Relaxed structures: Fm-3m CaO(100) on P-3m1 CaMg2N2(10-11)

4 cells of CaO(100) on 2 of CaMg2N2(10-11), with [011] along [1-210]; the film is strained by +4.0% and −0.1% in the plane and −0.7% along its normal. The learned potential PET-MAD placed the film on the substrate, for up to three pairs of terminations. DFT then relaxed up to 6 Å on each side of the interface, with the rest of the substrate held and the rest of the film rigid, and the same atoms of each slab alone.

The interface (46 Ca, 28 Mg, 28 N and 32 O atoms), relaxed in r2SCAN+rVV10:
134
Lattice="3.5231 0 0 0 13.536 0 0 0 50.4" pbc="T T F"
Mg 3.519 2.345 7.074
Mg 1.758 9.113 7.074
N 1.759 3.3 7.609
N 3.521 10.068 7.609
Ca 0.004 5.347 7.712
Ca 1.766 12.115 7.712
N 3.52 0.382 8.045
N 1.759 7.15 8.045
Mg 1.758 1.321 8.703
Mg 3.519 8.089 8.703
Mg 1.762 3.795 9.658
Mg 0 10.563 9.658
N 0 4.746 10.325
N 1.762 11.514 10.325
Ca 1.761 6.635 10.527
Ca 3.522 13.403 10.527
N 1.761 1.786 10.739
N 0 8.554 10.739
Mg 3.523 2.745 11.358
Mg 1.761 9.514 11.358
Mg 0 5.176 12.404
Mg 1.762 11.944 12.404
N 1.762 6.132 13.061
N 0 12.9 13.061
Ca 1.762 1.266 13.24
Ca 0 8.034 13.24
N 0 3.167 13.419
N 1.762 9.935 13.419
Mg 1.762 4.124 14.075
Mg 0 10.892 14.075
Mg 1.762 6.551 15.128
Mg 0 13.319 15.128
N 1.762 0.74 15.784
N 0 7.508 15.784
Ca 0 2.641 15.963
Ca 1.762 9.409 15.963
N 1.762 4.543 16.142
N 0 11.311 16.142
Mg 0 5.5 16.798
Mg 1.762 12.268 16.798
Mg 1.762 1.159 17.851
Mg 0 7.927 17.851
N 0 2.115 18.508
N 1.762 8.883 18.508
Ca 1.762 4.017 18.687
Ca 0 10.785 18.687
N 0 5.918 18.866
N 1.762 12.686 18.866
Mg 0 0.107 19.522
Mg 1.762 6.875 19.522
Mg 0.084 2.533 20.577
Mg 1.677 9.301 20.577
N 1.84 3.503 21.213
N 3.444 10.272 21.213
Ca 0.047 5.406 21.388
Ca 1.715 12.174 21.388
N 0.114 0.519 21.596
N 1.648 7.288 21.596
Mg 1.901 1.467 22.264
Mg 3.383 8.235 22.264
Mg 1.931 3.952 23.247
Mg 3.354 10.72 23.248
N 0.105 4.835 23.984
N 1.657 11.603 23.986
Ca 1.476 6.746 24.24
Ca 0.285 13.515 24.239
N 2.044 1.9 24.314
N 3.241 8.668 24.314
Mg 0.303 2.901 24.849
Mg 1.459 9.668 24.849
Ca 2.862 5.011 26.664
O 1.155 6.598 26.727
Ca 2.418 11.781 26.661
O 0.604 13.366 26.726
Ca 2.276 1.511 26.807
O 0.557 3.103 26.824
Ca 3.008 8.279 26.808
O 1.205 9.87 26.824
O 2.521 1.516 29.148
Ca 0.806 3.227 29.117
O 2.688 4.932 29.091
Ca 1.007 6.6 29.126
O 2.763 8.284 29.148
Ca 0.954 9.995 29.117
O 2.595 11.701 29.091
Ca 0.753 13.368 29.125
Ca 2.642 1.53 31.484
O 0.88 3.222 31.484
Ca 2.642 4.914 31.484
O 0.88 6.606 31.484
Ca 2.642 8.298 31.484
O 0.88 9.99 31.484
Ca 2.642 11.682 31.484
O 0.88 13.374 31.484
O 2.642 1.53 33.864
Ca 0.88 3.222 33.864
O 2.642 4.914 33.864
Ca 0.88 6.606 33.864
O 2.642 8.298 33.864
Ca 0.88 9.99 33.864
O 2.642 11.682 33.864
Ca 0.88 13.374 33.864
Ca 2.642 1.53 36.244
O 0.88 3.222 36.244
Ca 2.642 4.914 36.244
O 0.88 6.606 36.244
Ca 2.642 8.298 36.244
O 0.88 9.99 36.244
Ca 2.642 11.682 36.244
O 0.88 13.374 36.244
O 2.642 1.53 38.623
Ca 0.88 3.222 38.623
O 2.642 4.914 38.623
Ca 0.88 6.606 38.623
O 2.642 8.298 38.623
Ca 0.88 9.99 38.623
O 2.642 11.682 38.623
Ca 0.88 13.374 38.623
Ca 2.643 1.529 40.995
O 0.878 3.221 40.988
Ca 2.643 4.913 40.995
O 0.878 6.605 40.988
Ca 2.643 8.297 40.995
O 0.878 9.989 40.988
Ca 2.643 11.681 40.995
O 0.878 13.373 40.988
O 2.641 1.527 43.307
Ca 0.881 3.219 43.332
O 2.641 4.911 43.307
Ca 0.881 6.603 43.332
O 2.641 8.295 43.307
Ca 0.881 9.987 43.332
O 2.641 11.679 43.307
Ca 0.881 13.371 43.332

The strained slab of Fm-3m CaO(100) alone (32 Ca and 32 O atoms), relaxed in r2SCAN+rVV10:
64
Lattice="3.5231 0 0 0 13.536 0 0 0 30.24" pbc="T T F"
Ca 2.643 1.532 6.852
O 0.881 3.224 6.87
Ca 2.643 4.916 6.852
O 0.881 6.608 6.87
Ca 2.643 8.3 6.852
O 0.881 9.992 6.87
Ca 2.643 11.684 6.852
O 0.881 13.376 6.87
O 2.643 1.532 9.175
Ca 0.881 3.224 9.185
O 2.643 4.916 9.175
Ca 0.881 6.608 9.185
O 2.643 8.3 9.175
Ca 0.881 9.992 9.185
O 2.643 11.684 9.175
Ca 0.881 13.376 9.185
Ca 2.643 1.533 11.551
O 0.882 3.225 11.551
Ca 2.643 4.917 11.551
O 0.882 6.609 11.551
Ca 2.643 8.301 11.551
O 0.882 9.993 11.551
Ca 2.643 11.685 11.551
O 0.882 13.377 11.551
O 2.643 1.533 13.931
Ca 0.882 3.225 13.931
O 2.643 4.917 13.931
Ca 0.882 6.609 13.931
O 2.643 8.301 13.931
Ca 0.882 9.993 13.931
O 2.643 11.685 13.931
Ca 0.882 13.377 13.931
Ca 2.643 1.533 16.311
O 0.882 3.225 16.311
Ca 2.643 4.917 16.311
O 0.882 6.609 16.311
Ca 2.643 8.301 16.311
O 0.882 9.993 16.311
Ca 2.643 11.685 16.311
O 0.882 13.377 16.311
O 2.643 1.533 18.69
Ca 0.882 3.225 18.69
O 2.643 4.917 18.69
Ca 0.882 6.609 18.69
O 2.643 8.301 18.69
Ca 0.882 9.993 18.69
O 2.643 11.685 18.69
Ca 0.882 13.377 18.69
Ca 2.644 1.533 21.062
O 0.88 3.225 21.055
Ca 2.644 4.917 21.062
O 0.88 6.609 21.055
Ca 2.644 8.301 21.062
O 0.88 9.993 21.055
Ca 2.644 11.685 21.062
O 0.88 13.377 21.055
O 2.642 1.53 23.374
Ca 0.882 3.222 23.399
O 2.642 4.914 23.374
Ca 0.882 6.606 23.399
O 2.642 8.298 23.374
Ca 0.882 9.99 23.399
O 2.642 11.682 23.374
Ca 0.882 13.374 23.399
